Relaxed structures from a DFT study of these cases:
- interstitial H in Mo3Si (Pm-3n)
- off-center H on Si's site in Mo3Si (Pm-3n)
- off-center H on Mo's site in Mo3Si (Pm-3n)

They can include metastable forms and reference structures, such as a clean host or a free molecule. Learned potentials proposed many of the starting structures, and made any amorphous part.

A periodic cell (HMo162Si54), relaxed in r2SCAN:
217
Lattice="14.6531 0 0 0 14.6531 0 0 0 14.6531" pbc="T T T"
Mo 6.112 2.442 0
Mo 8.541 2.442 0
Si 4.886 4.888 0
Si 9.767 4.888 0
Mo 1.221 7.327 0
Mo 3.664 7.328 0
Mo 6.106 7.327 0
Mo 8.548 7.327 0
Mo 10.989 7.328 0
Mo 13.432 7.327 0
Si 4.885 9.769 0
Si 9.769 9.769 0
Mo 1.221 12.21 0
Mo 3.664 12.21 0
Mo 6.106 12.21 0
Mo 8.548 12.21 0
Mo 10.989 12.21 0
Mo 13.432 12.21 0
Si 4.886 14.65 0
Si 9.767 14.65 0
Mo 2.443 0 1.221
Mo 7.327 0 1.221
Mo 12.21 0 1.221
H 0 2.442 1.221
Mo 2.443 4.885 1.221
Mo 7.327 4.885 1.221
Mo 12.21 4.885 1.221
Mo 2.442 9.769 1.221
Mo 7.327 9.769 1.221
Mo 12.211 9.769 1.221
Mo 4.885 1.221 2.442
Mo 9.768 1.221 2.442
Si 7.327 2.442 2.445
Mo 4.885 3.664 2.442
Mo 9.768 3.664 2.442
Mo 0 6.125 2.447
Mo 4.885 6.106 2.442
Mo 9.768 6.106 2.442
Si 2.445 7.328 2.442
Si 7.327 7.327 2.442
Si 12.208 7.328 2.442
Mo 4.885 8.548 2.442
Mo 9.768 8.548 2.442
Mo 0 8.554 2.442
Mo 0 10.984 2.442
Mo 4.885 10.99 2.442
Mo 9.768 10.99 2.442
Si 2.445 12.21 2.442
Si 7.327 12.211 2.442
Si 12.208 12.21 2.442
Mo 0 13.412 2.447
Mo 4.885 13.431 2.442
Mo 9.768 13.431 2.442
Mo 0 1.18 2.502
Si 2.455 2.442 2.454
Si 12.198 2.442 2.454
Mo 0 3.704 2.502
Mo 7.327 0 3.663
Mo 2.445 4.887 3.667
Mo 7.327 4.885 3.663
Mo 12.208 4.887 3.667
Mo 2.443 9.769 3.664
Mo 7.327 9.769 3.663
Mo 12.21 9.769 3.664
Mo 2.445 14.65 3.667
Mo 12.208 14.65 3.667
Si 4.886 0 4.885
Si 9.767 0 4.885
Mo 1.222 2.442 4.899
Mo 3.664 2.442 4.887
Mo 6.106 2.442 4.885
Mo 8.547 2.442 4.885
Mo 10.99 2.442 4.887
Mo 13.431 2.442 4.899
Si 0 4.894 4.902
Si 4.886 4.885 4.885
Si 9.767 4.885 4.885
Mo 1.221 7.329 4.885
Mo 3.664 7.327 4.885
Mo 6.106 7.327 4.884
Mo 8.547 7.327 4.884
Mo 10.989 7.327 4.885
Mo 13.432 7.329 4.885
Si 0 9.769 4.887
Si 4.885 9.769 4.885
Si 9.768 9.769 4.885
Mo 1.221 12.208 4.885
Mo 3.664 12.21 4.885
Mo 6.106 12.21 4.884
Mo 8.547 12.21 4.884
Mo 10.989 12.21 4.885
Mo 13.432 12.208 4.885
Si 0 14.644 4.902
Mo 7.327 0 6.106
Mo 2.444 4.886 6.107
Mo 7.327 4.885 6.106
Mo 12.209 4.886 6.107
Mo 2.443 9.769 6.106
Mo 7.327 9.769 6.106
Mo 12.21 9.769 6.106
Mo 2.444 14.651 6.107
Mo 12.209 14.651 6.107
Mo 0 1.22 7.329
Mo 4.886 1.221 7.327
Mo 9.767 1.221 7.327
Si 2.444 2.442 7.329
Si 7.327 2.442 7.326
Si 12.209 2.442 7.329
Mo 0 3.664 7.329
Mo 4.886 3.664 7.327
Mo 9.767 3.664 7.327
Mo 0 6.108 7.33
Mo 4.885 6.106 7.327
Mo 9.768 6.106 7.327
Si 2.443 7.328 7.327
Si 7.327 7.327 7.326
Si 12.21 7.328 7.327
Mo 0 8.549 7.328
Mo 4.885 8.548 7.327
Mo 9.768 8.548 7.327
Mo 0 10.989 7.328
Mo 4.885 10.99 7.327
Mo 9.768 10.99 7.327
Si 2.443 12.209 7.327
Si 7.327 12.211 7.326
Si 12.21 12.209 7.327
Mo 0 13.43 7.33
Mo 4.885 13.432 7.327
Mo 9.768 13.432 7.327
Mo 7.327 -0.001 8.547
Mo 2.444 4.886 8.548
Mo 7.327 4.885 8.547
Mo 12.209 4.886 8.548
Mo 2.443 9.769 8.548
Mo 7.327 9.769 8.548
Mo 12.21 9.769 8.548
Mo 2.444 14.651 8.548
Mo 12.209 14.651 8.548
Si 4.886 0 9.768
Si 9.767 0 9.768
Mo 1.222 2.442 9.766
Mo 3.666 2.442 9.765
Mo 6.107 2.442 9.767
Mo 8.546 2.442 9.767
Mo 10.987 2.442 9.765
Mo 13.431 2.442 9.766
Si 0 4.886 9.766
Si 4.886 4.885 9.768
Si 9.767 4.885 9.768
Mo 1.221 7.328 9.769
Mo 3.664 7.327 9.768
Mo 6.106 7.327 9.769
Mo 8.547 7.327 9.769
Mo 10.989 7.327 9.768
Mo 13.432 7.328 9.769
Si 0 9.769 9.769
Si 4.885 9.769 9.769
Si 9.769 9.769 9.769
Mo 1.221 12.21 9.769
Mo 3.664 12.21 9.768
Mo 6.106 12.21 9.769
Mo 8.547 12.21 9.769
Mo 10.989 12.21 9.768
Mo 13.432 12.21 9.769
Si 0 14.652 9.766
Mo 7.327 -0.001 10.989
Mo 2.444 4.887 10.988
Mo 7.327 4.885 10.989
Mo 12.209 4.887 10.988
Mo 2.442 9.769 10.99
Mo 7.327 9.769 10.99
Mo 12.211 9.769 10.99
Mo 2.444 14.651 10.988
Mo 12.209 14.651 10.988
Mo 0 1.22 12.197
Mo 4.887 1.221 12.211
Mo 9.766 1.221 12.211
Si 2.452 2.442 12.193
Si 7.327 2.442 12.209
Si 12.201 2.442 12.193
Mo 0 3.664 12.197
Mo 4.887 3.663 12.211
Mo 9.766 3.663 12.211
Mo 0 6.106 12.208
Mo 4.885 6.106 12.21
Mo 9.768 6.106 12.21
Si 2.443 7.329 12.21
Si 7.327 7.327 12.211
Si 12.21 7.329 12.21
Mo 0 8.548 12.21
Mo 4.885 8.548 12.211
Mo 9.768 8.548 12.211
Mo 0 10.989 12.21
Mo 4.885 10.99 12.211
Mo 9.768 10.99 12.211
Si 2.443 12.209 12.21
Si 7.327 12.21 12.211
Si 12.21 12.209 12.21
Mo 0 13.432 12.208
Mo 4.885 13.431 12.21
Mo 9.768 13.431 12.21
Mo 7.327 -0.001 13.432
Mo 2.445 4.887 13.428
Mo 7.327 4.885 13.432
Mo 12.208 4.887 13.428
Mo 2.442 9.769 13.432
Mo 7.327 9.769 13.432
Mo 12.211 9.769 13.432
Mo 2.445 14.65 13.428
Mo 12.208 14.65 13.428
Mo 1.262 2.442 14.593
Mo 3.683 2.442 14.648
Mo 10.97 2.442 14.648
Mo 13.391 2.442 14.593
Si 0 4.897 14.642
Si 0 14.64 14.642
Si 0 9.769 14.65

A periodic cell (HMo162Si54), relaxed in r2SCAN:
217
Lattice="14.6531 0 0 0 14.6531 0 0 0 14.6531" pbc="T T T"
Si 9.762 -0.001 0.001
Mo 3.67 2.446 0
Mo 6.108 2.445 0.002
Mo 8.548 2.443 0
Si 4.887 4.888 0.001
Si 9.769 4.884 0
Si 14.65 4.897 0
Mo 1.222 7.328 0
Mo 3.665 7.329 0
Mo 6.106 7.328 0
Mo 8.548 7.326 0
Mo 10.989 7.325 0
Mo 13.431 7.327 0
Si 0.001 9.762 -0.001
Si 4.884 9.769 0
Si 9.767 9.767 0
Mo 3.663 12.211 0
Mo 6.105 12.209 0
Mo 8.545 12.209 -0.001
Mo 10.984 12.208 -0.001
H 1.006 1.006 1.006
Mo 7.328 0 1.222
Mo 2.447 4.895 1.222
Mo 7.328 4.885 1.222
Mo 12.211 4.885 1.222
Mo 2.442 9.77 1.221
Mo 7.327 9.768 1.221
Mo 12.209 9.766 1.221
Mo 2.486 14.629 1.223
Mo 12.206 14.647 1.218
Mo 4.895 1.222 2.447
Mo 9.77 1.221 2.442
Si 7.331 2.443 2.444
Si 12.206 2.445 2.443
Mo 0 3.67 2.446
Mo 4.892 3.666 2.445
Mo 9.769 3.664 2.443
Mo 0.002 6.108 2.445
Mo 4.887 6.108 2.444
Mo 9.769 6.106 2.443
Si 2.444 7.331 2.443
Si 7.328 7.327 2.443
Si 12.211 7.326 2.442
Mo 0 8.548 2.443
Mo 4.885 8.549 2.443
Mo 9.769 8.547 2.443
Mo 4.886 10.99 2.443
Mo 9.768 10.989 2.442
Mo 14.651 10.988 2.441
Si 2.443 12.206 2.445
Si 7.328 12.211 2.443
Si 12.207 12.208 2.441
Mo 4.889 13.431 2.446
Mo 9.769 13.431 2.442
Mo 14.649 13.424 2.449
Mo 14.629 1.223 2.486
Si 2.47 2.47 2.47
Mo 2.446 0 3.67
Mo 7.329 0 3.665
Mo 12.211 0 3.663
Mo 2.445 4.892 3.666
Mo 7.328 4.886 3.664
Mo 12.212 4.886 3.664
Mo 2.443 9.769 3.664
Mo 7.327 9.769 3.664
Mo 12.211 9.768 3.663
Si 4.888 0.001 4.887
Si 9.769 0 4.884
Mo 1.222 2.447 4.895
Mo 3.666 2.445 4.892
Mo 6.108 2.444 4.887
Mo 8.549 2.443 4.885
Mo 10.99 2.443 4.886
Mo 13.431 2.446 4.889
Si 0.001 4.887 4.888
Si 4.887 4.887 4.887
Si 9.769 4.885 4.885
Mo 1.222 7.328 4.885
Mo 3.664 7.328 4.886
Mo 6.106 7.328 4.885
Mo 8.548 7.327 4.885
Mo 10.99 7.327 4.884
Mo 13.432 7.327 4.885
Si 0 9.769 4.884
Si 4.885 9.769 4.885
Si 9.769 9.769 4.884
Mo 1.222 12.211 4.885
Mo 3.664 12.212 4.886
Mo 6.106 12.21 4.886
Mo 8.548 12.21 4.885
Mo 10.99 12.21 4.884
Mo 13.432 12.21 4.884
Si 0 14.65 4.897
Mo 2.445 0.002 6.108
Mo 7.328 0 6.106
Mo 12.209 0 6.105
Mo 2.444 4.887 6.108
Mo 7.328 4.885 6.106
Mo 12.21 4.886 6.106
Mo 2.443 9.769 6.106
Mo 7.327 9.769 6.106
Mo 12.211 9.768 6.105
Mo 0 1.222 7.328
Mo 4.885 1.222 7.328
Mo 9.768 1.221 7.327
Si 2.443 2.444 7.331
Si 7.327 2.443 7.328
Si 12.211 2.443 7.328
Mo 0 3.665 7.329
Mo 4.886 3.664 7.328
Mo 9.769 3.664 7.327
Mo 0 6.106 7.328
Mo 4.885 6.106 7.328
Mo 9.769 6.106 7.327
Si 2.443 7.328 7.327
Si 7.327 7.327 7.327
Si 12.211 7.327 7.327
Mo 0 8.548 7.326
Mo 4.885 8.548 7.327
Mo 9.769 8.548 7.326
Mo 0 10.989 7.325
Mo 4.884 10.99 7.327
Mo 9.769 10.99 7.326
Si 2.442 12.211 7.326
Si 7.327 12.211 7.327
Si 12.21 12.21 7.325
Mo 0 13.431 7.327
Mo 4.885 13.432 7.327
Mo 9.769 13.432 7.326
Mo 2.443 0 8.548
Mo 7.326 0 8.548
Mo 12.209 -0.001 8.545
Mo 2.443 4.885 8.549
Mo 7.327 4.885 8.548
Mo 12.21 4.885 8.548
Mo 2.443 9.769 8.547
Mo 7.326 9.769 8.548
Mo 12.21 9.768 8.547
Si -0.001 0.001 9.762
Si 4.884 0 9.769
Si 9.767 0 9.767
Mo 1.221 2.442 9.77
Mo 3.664 2.443 9.769
Mo 6.106 2.443 9.769
Mo 8.547 2.443 9.769
Mo 10.989 2.442 9.768
Mo 13.431 2.442 9.769
Si 0 4.884 9.769
Si 4.885 4.885 9.769
Si 9.769 4.884 9.769
Mo 1.221 7.327 9.768
Mo 3.664 7.327 9.769
Mo 6.106 7.327 9.769
Mo 8.548 7.326 9.769
Mo 10.99 7.326 9.769
Mo 13.432 7.326 9.769
Si 0 9.767 9.767
Si 4.884 9.769 9.769
Si 9.768 9.768 9.768
Mo 1.221 12.209 9.766
Mo 3.663 12.211 9.768
Mo 6.105 12.211 9.768
Mo 8.547 12.21 9.768
Mo 10.989 12.21 9.767
Mo 13.431 12.208 9.765
Mo 7.325 0 10.989
Mo 12.208 -0.001 10.984
Mo 2.443 4.886 10.99
Mo 7.327 4.884 10.99
Mo 12.21 4.884 10.99
Mo 2.442 9.768 10.989
Mo 7.326 9.769 10.99
Mo 12.21 9.767 10.989
Mo 2.441 14.651 10.988
Mo 4.885 1.222 12.211
Mo 9.766 1.221 12.209
Mo 14.647 1.218 12.206
Si 2.445 2.443 12.206
Si 7.326 2.442 12.211
Si 12.208 2.441 12.207
Mo 0 3.663 12.211
Mo 4.886 3.664 12.212
Mo 9.768 3.663 12.211
Mo 0 6.105 12.209
Mo 4.886 6.106 12.21
Mo 9.768 6.105 12.211
Si 2.443 7.328 12.211
Si 7.327 7.327 12.211
Si 12.21 7.325 12.21
Mo -0.001 8.545 12.209
Mo 4.885 8.548 12.21
Mo 9.768 8.547 12.21
Mo -0.001 10.984 12.208
Mo 4.884 10.99 12.21
Mo 9.767 10.989 12.21
Si 2.441 12.207 12.208
Si 7.325 12.21 12.21
Si 12.207 12.207 12.207
Mo 4.884 13.432 12.21
Mo 9.765 13.431 12.208
Mo 14.65 13.425 12.191
Mo 7.327 0 13.431
Mo 2.446 4.889 13.431
Mo 7.327 4.885 13.432
Mo 12.21 4.884 13.432
Mo 2.442 9.769 13.431
Mo 7.326 9.769 13.432
Mo 12.208 9.765 13.431
Mo 2.449 14.649 13.424
Mo 12.191 14.65 13.425
Si 4.897 0 14.65
Mo 13.424 2.449 14.649
Mo 1.223 2.486 14.629
Mo 1.218 12.206 14.647
Mo 13.425 12.191 14.65
Si 14.582 14.582 14.582
Mo 10.988 2.441 14.651

A periodic cell (HMo162Si54), relaxed in r2SCAN:
217
Lattice="14.6531 0 0 0 14.6531 0 0 0 14.6531" pbc="T T T"
Mo 3.679 2.445 -0.001
Mo 6.111 2.443 0
Mo 8.542 2.443 0
Mo 10.974 2.445 -0.001
Si 4.887 4.888 0
Si 9.767 4.888 0
Mo 1.223 7.325 0
Mo 3.667 7.328 0
Mo 6.106 7.327 0
Mo 8.547 7.327 0
Mo 10.986 7.328 0
Mo 13.43 7.325 0
Si 0 9.751 -0.001
Si 4.885 9.769 0
Si 9.768 9.769 0
Mo 3.665 12.208 0
Mo 6.107 12.21 0
Mo 8.547 12.21 0
Mo 10.988 12.208 0
Si 4.886 14.651 0.001
Si 9.767 14.651 0.001
H 0 1.445 0.752
Mo 7.327 0 1.221
Mo 2.448 4.892 1.222
Mo 7.327 4.885 1.221
Mo 12.205 4.892 1.222
Mo 2.445 9.764 1.222
Mo 7.327 9.77 1.221
Mo 12.208 9.764 1.222
Mo 2.444 14.646 1.224
Mo 12.209 14.646 1.224
Mo 4.884 1.222 2.442
Mo 9.769 1.222 2.442
Si 2.443 2.446 2.445
Si 7.327 2.442 2.444
Si 12.21 2.446 2.445
Mo 4.885 3.664 2.442
Mo 9.768 3.664 2.442
Mo 0 6.114 2.445
Mo 4.887 6.106 2.443
Mo 9.766 6.106 2.443
Si 2.445 7.328 2.443
Si 7.327 7.327 2.442
Si 12.208 7.328 2.443
Mo 0 8.55 2.445
Mo 4.886 8.548 2.443
Mo 9.767 8.548 2.443
Mo 0 10.988 2.441
Mo 4.885 10.99 2.443
Mo 9.768 10.99 2.443
Si 2.442 12.207 2.443
Si 7.327 12.212 2.443
Si 12.211 12.207 2.443
Mo 0 13.429 2.446
Mo 4.882 13.433 2.442
Mo 9.771 13.433 2.442
Mo 0 1.216 2.519
Mo 0 3.683 2.451
Mo 7.327 0 3.664
Mo 2.445 4.886 3.664
Mo 7.327 4.884 3.663
Mo 12.208 4.886 3.664
Mo 2.443 9.768 3.664
Mo 7.327 9.77 3.664
Mo 12.21 9.768 3.664
Mo 2.443 14.652 3.669
Mo 12.21 14.652 3.669
Si 4.886 0 4.885
Si 9.767 0 4.885
Mo 1.223 2.443 4.892
Mo 3.663 2.442 4.886
Mo 6.106 2.442 4.885
Mo 8.547 2.442 4.885
Mo 10.99 2.442 4.886
Mo 13.43 2.443 4.892
Si 0 4.883 4.888
Si 4.886 4.885 4.885
Si 9.767 4.885 4.885
Mo 1.221 7.326 4.885
Mo 3.663 7.327 4.885
Mo 6.106 7.327 4.884
Mo 8.547 7.327 4.884
Mo 10.99 7.327 4.885
Mo 13.432 7.326 4.885
Si 0 9.768 4.885
Si 4.885 9.769 4.885
Si 9.768 9.769 4.885
Mo 1.221 12.208 4.885
Mo 3.664 12.21 4.885
Mo 6.105 12.211 4.885
Mo 8.548 12.211 4.885
Mo 10.989 12.21 4.885
Mo 13.432 12.208 4.885
Si 0 14.64 4.911
Mo 2.445 -0.001 6.108
Mo 7.327 0 6.106
Mo 12.208 -0.001 6.108
Mo 2.443 4.885 6.106
Mo 7.327 4.884 6.106
Mo 12.21 4.885 6.106
Mo 2.443 9.768 6.106
Mo 7.327 9.769 6.106
Mo 12.21 9.768 6.106
Mo 0 1.222 7.33
Mo 4.885 1.221 7.327
Mo 9.768 1.221 7.327
Si 2.443 2.442 7.329
Si 7.327 2.442 7.326
Si 12.21 2.442 7.329
Mo 0 3.665 7.329
Mo 4.885 3.663 7.327
Mo 9.768 3.663 7.327
Mo 0 6.106 7.326
Mo 4.885 6.106 7.326
Mo 9.768 6.106 7.326
Si 2.443 7.327 7.326
Si 7.327 7.327 7.326
Si 12.21 7.327 7.326
Mo 0 8.547 7.325
Mo 4.885 8.548 7.326
Mo 9.768 8.548 7.326
Mo 0 10.988 7.327
Mo 4.885 10.99 7.327
Mo 9.768 10.99 7.327
Si 2.443 12.21 7.326
Si 7.327 12.211 7.327
Si 12.21 12.21 7.326
Mo 0 13.429 7.332
Mo 4.885 13.432 7.328
Mo 9.768 13.432 7.328
Mo 7.327 0 8.548
Mo 2.444 4.885 8.547
Mo 7.327 4.884 8.547
Mo 12.209 4.885 8.547
Mo 2.443 9.768 8.547
Mo 7.327 9.769 8.547
Mo 12.21 9.768 8.547
Mo 2.443 0 8.55
Mo 12.21 0 8.55
Si 0 0.002 9.767
Si 4.885 0 9.77
Si 9.768 0 9.77
Mo 1.221 2.444 9.769
Mo 3.664 2.442 9.769
Mo 6.106 2.442 9.768
Mo 8.547 2.442 9.768
Mo 10.989 2.442 9.769
Mo 13.432 2.444 9.769
Si 0 4.886 9.766
Si 4.885 4.884 9.768
Si 9.768 4.884 9.768
Mo 1.221 7.327 9.766
Mo 3.664 7.327 9.767
Mo 6.106 7.327 9.768
Mo 8.547 7.327 9.768
Mo 10.989 7.327 9.767
Mo 13.432 7.327 9.766
Si 0 9.767 9.766
Si 4.885 9.769 9.768
Si 9.768 9.769 9.768
Mo 1.222 12.208 9.767
Mo 3.663 12.21 9.769
Mo 6.105 12.211 9.769
Mo 8.548 12.211 9.769
Mo 10.99 12.21 9.769
Mo 13.431 12.208 9.767
Mo 2.441 -0.001 10.99
Mo 7.327 0 10.99
Mo 12.212 -0.001 10.99
Mo 2.445 4.886 10.989
Mo 7.327 4.885 10.989
Mo 12.208 4.886 10.989
Mo 2.443 9.767 10.989
Mo 7.327 9.769 10.99
Mo 12.21 9.767 10.989
Mo 0 1.221 12.207
Mo 4.883 1.222 12.212
Mo 9.77 1.222 12.212
Si 2.444 2.444 12.205
Si 7.327 2.441 12.209
Si 12.209 2.444 12.205
Mo 0 3.667 12.204
Mo 4.887 3.664 12.21
Mo 9.766 3.664 12.21
Mo 0 6.106 12.208
Mo 4.886 6.106 12.21
Mo 9.767 6.106 12.21
Si 2.444 7.328 12.208
Si 7.327 7.327 12.211
Si 12.209 7.328 12.208
Mo 0 8.545 12.207
Mo 4.886 8.548 12.21
Mo 9.767 8.548 12.21
Mo 0 10.982 12.208
Mo 4.884 10.99 12.211
Mo 9.769 10.99 12.211
Si 2.443 12.208 12.209
Si 7.327 12.211 12.211
Si 12.21 12.208 12.209
Mo 0 13.421 12.189
Mo 4.883 13.432 12.212
Mo 9.77 13.432 12.212
Mo 2.437 -0.001 13.436
Mo 7.327 0 13.433
Mo 12.216 -0.001 13.436
Mo 2.447 4.892 13.429
Mo 7.327 4.885 13.432
Mo 12.206 4.892 13.429
Mo 2.444 9.764 13.431
Mo 7.327 9.769 13.432
Mo 12.209 9.764 13.431
Mo 1.258 2.496 14.632
Mo 13.395 2.496 14.632
Mo 1.227 12.18 14.65
Mo 13.426 12.18 14.65
Si 0 14.519 14.589
Si 0 4.9 14.651

A periodic cell (HMo162Si53), relaxed in r2SCAN:
216
Lattice="14.6531 0 0 0 14.6531 0 0 0 14.6531" pbc="T T T"
Si 4.871 0 0.002
Mo 1.207 2.425 0.003
Mo 3.656 2.442 0.001
Mo 6.103 2.439 0
Mo 8.55 2.437 0
Mo 10.995 2.443 0
Si 0.002 4.871 0
Si 4.884 4.883 0
Si 9.768 4.882 0
Mo 1.221 7.329 0
Mo 3.662 7.328 0
Mo 6.106 7.327 0
Mo 8.548 7.326 0
Mo 10.991 7.325 0
Mo 13.433 7.326 -0.001
Si 4.884 9.772 0
Si 9.769 9.771 0
Mo 3.653 12.213 0.003
Mo 6.103 12.213 0
Mo 8.551 12.214 -0.001
Mo 11.001 12.21 0
Mo 13.443 12.234 -0.001
H 0.655 0.655 0.655
Mo 2.425 0.003 1.207
Mo 7.329 0 1.221
Mo 2.442 4.885 1.219
Mo 7.327 4.883 1.221
Mo 12.211 4.882 1.222
Mo 2.442 9.77 1.221
Mo 7.327 9.77 1.221
Mo 12.211 9.768 1.22
Mo 12.226 14.65 1.209
Mo 0.003 1.207 2.425
Mo 4.885 1.219 2.442
Mo 9.77 1.221 2.442
Si 2.449 2.449 2.449
Si 7.326 2.441 2.441
Si 12.219 2.438 2.441
Mo 0.001 3.656 2.442
Mo 4.885 3.664 2.443
Mo 9.769 3.662 2.442
Mo 0 6.103 2.439
Mo 4.884 6.106 2.442
Mo 9.769 6.105 2.442
Si 2.441 7.326 2.441
Si 7.327 7.327 2.442
Si 12.212 7.326 2.441
Mo 0 8.55 2.437
Mo 4.884 8.547 2.441
Mo 9.769 8.547 2.441
Mo 0 10.995 2.443
Mo 4.884 10.989 2.442
Mo 9.769 10.989 2.441
Si 2.441 12.219 2.438
Si 7.329 12.211 2.44
Si 12.213 12.212 2.439
Mo 4.887 13.43 2.443
Mo 9.771 13.433 2.442
Mo 14.646 13.43 2.428
Mo 2.442 0.001 3.656
Mo 7.328 0 3.662
Mo 12.213 0.003 3.653
Mo 2.443 4.885 3.664
Mo 7.327 4.884 3.663
Mo 12.211 4.883 3.664
Mo 2.442 9.769 3.662
Mo 7.327 9.769 3.663
Mo 12.212 9.768 3.663
Si 0 0.002 4.871
Si 4.883 0 4.884
Si 9.772 0 4.884
Mo 1.219 2.442 4.885
Mo 3.664 2.443 4.885
Mo 6.106 2.442 4.884
Mo 8.547 2.441 4.884
Mo 10.989 2.442 4.884
Mo 13.43 2.443 4.887
Si 0 4.884 4.883
Si 4.884 4.884 4.884
Si 9.769 4.884 4.884
Mo 1.221 7.327 4.883
Mo 3.663 7.327 4.884
Mo 6.105 7.326 4.884
Mo 8.548 7.327 4.884
Mo 10.99 7.326 4.884
Mo 13.432 7.326 4.883
Si 0 9.768 4.882
Si 4.884 9.769 4.884
Si 9.77 9.769 4.883
Mo 1.222 12.211 4.882
Mo 3.664 12.211 4.883
Mo 6.106 12.211 4.885
Mo 8.548 12.211 4.884
Mo 10.991 12.212 4.883
Mo 13.433 12.213 4.882
Mo 2.439 0 6.103
Mo 7.327 0 6.106
Mo 12.213 0 6.103
Mo 2.442 4.884 6.106
Mo 7.326 4.884 6.105
Mo 12.211 4.885 6.106
Mo 2.442 9.769 6.105
Mo 7.327 9.769 6.105
Mo 12.211 9.77 6.105
Mo 0 1.221 7.329
Mo 4.883 1.221 7.327
Mo 9.77 1.221 7.327
Si 2.441 2.441 7.326
Si 7.327 2.442 7.327
Si 12.211 2.44 7.329
Mo 0 3.662 7.328
Mo 4.884 3.663 7.327
Mo 9.769 3.663 7.327
Mo 0 6.106 7.327
Mo 4.884 6.105 7.326
Mo 9.769 6.105 7.327
Si 2.442 7.327 7.327
Si 7.326 7.326 7.326
Si 12.211 7.327 7.326
Mo 0 8.548 7.326
Mo 4.884 8.548 7.327
Mo 9.769 8.548 7.326
Mo 0 10.991 7.325
Mo 4.884 10.99 7.326
Mo 9.769 10.99 7.326
Si 2.441 12.212 7.326
Si 7.326 12.211 7.327
Si 12.212 12.213 7.327
Mo -0.001 13.433 7.326
Mo 4.883 13.432 7.326
Mo 9.77 13.432 7.326
Mo 2.437 0 8.55
Mo 7.326 0 8.548
Mo 2.441 4.884 8.547
Mo 7.327 4.884 8.548
Mo 12.211 4.884 8.548
Mo 2.441 9.769 8.547
Mo 7.326 9.769 8.548
Mo 12.211 9.769 8.547
Mo 12.214 -0.001 8.551
Si 4.882 0 9.768
Si 9.771 0 9.769
Mo 1.221 2.442 9.77
Mo 3.662 2.442 9.769
Mo 6.105 2.442 9.769
Mo 8.547 2.441 9.769
Mo 10.989 2.441 9.769
Mo 13.433 2.442 9.771
Si 0 4.884 9.772
Si 4.884 4.884 9.769
Si 9.769 4.883 9.77
Mo 1.221 7.327 9.77
Mo 3.663 7.327 9.769
Mo 6.105 7.327 9.769
Mo 8.548 7.326 9.769
Mo 10.99 7.326 9.769
Mo 13.432 7.326 9.77
Si 0 9.769 9.771
Si 4.883 9.77 9.769
Si 9.769 9.769 9.769
Mo 1.22 12.211 9.768
Mo 3.663 12.212 9.768
Mo 6.105 12.211 9.77
Mo 8.547 12.211 9.769
Mo 10.989 12.211 9.769
Mo 13.432 12.211 9.769
Si 14.652 14.651 9.789
Mo 2.443 0 10.995
Mo 7.325 0 10.991
Mo 12.21 0 11.001
Mo 2.442 4.884 10.989
Mo 7.326 4.884 10.99
Mo 12.212 4.883 10.991
Mo 2.441 9.769 10.989
Mo 7.326 9.769 10.99
Mo 12.211 9.769 10.989
Mo 4.882 1.222 12.211
Mo 9.768 1.22 12.211
Mo 14.65 1.209 12.226
Si 2.438 2.441 12.219
Si 7.326 2.441 12.212
Si 12.212 2.439 12.213
Mo 0.003 3.653 12.213
Mo 4.883 3.664 12.211
Mo 9.768 3.663 12.212
Mo 0 6.103 12.213
Mo 4.885 6.106 12.211
Mo 9.77 6.105 12.211
Si 2.44 7.329 12.211
Si 7.327 7.326 12.211
Si 12.213 7.327 12.212
Mo 4.884 8.548 12.211
Mo 9.769 8.547 12.211
Mo -0.001 8.551 12.214
Mo 0 11.001 12.21
Mo 4.883 10.991 12.212
Mo 9.769 10.989 12.211
Si 2.439 12.213 12.212
Si 7.327 12.212 12.213
Si 12.213 12.213 12.213
Mo -0.001 13.443 12.234
Mo 4.882 13.433 12.213
Mo 9.769 13.432 12.211
Mo 7.326 -0.001 13.433
Mo 12.234 -0.001 13.443
Mo 2.443 4.887 13.43
Mo 7.326 4.883 13.432
Mo 12.213 4.882 13.433
Mo 2.442 9.771 13.433
Mo 7.326 9.77 13.432
Mo 12.211 9.769 13.432
Mo 2.428 14.646 13.43
Mo 13.43 2.428 14.646
Si 14.651 9.789 14.652
Mo 1.209 12.226 14.65
Si 9.789 14.652 14.651
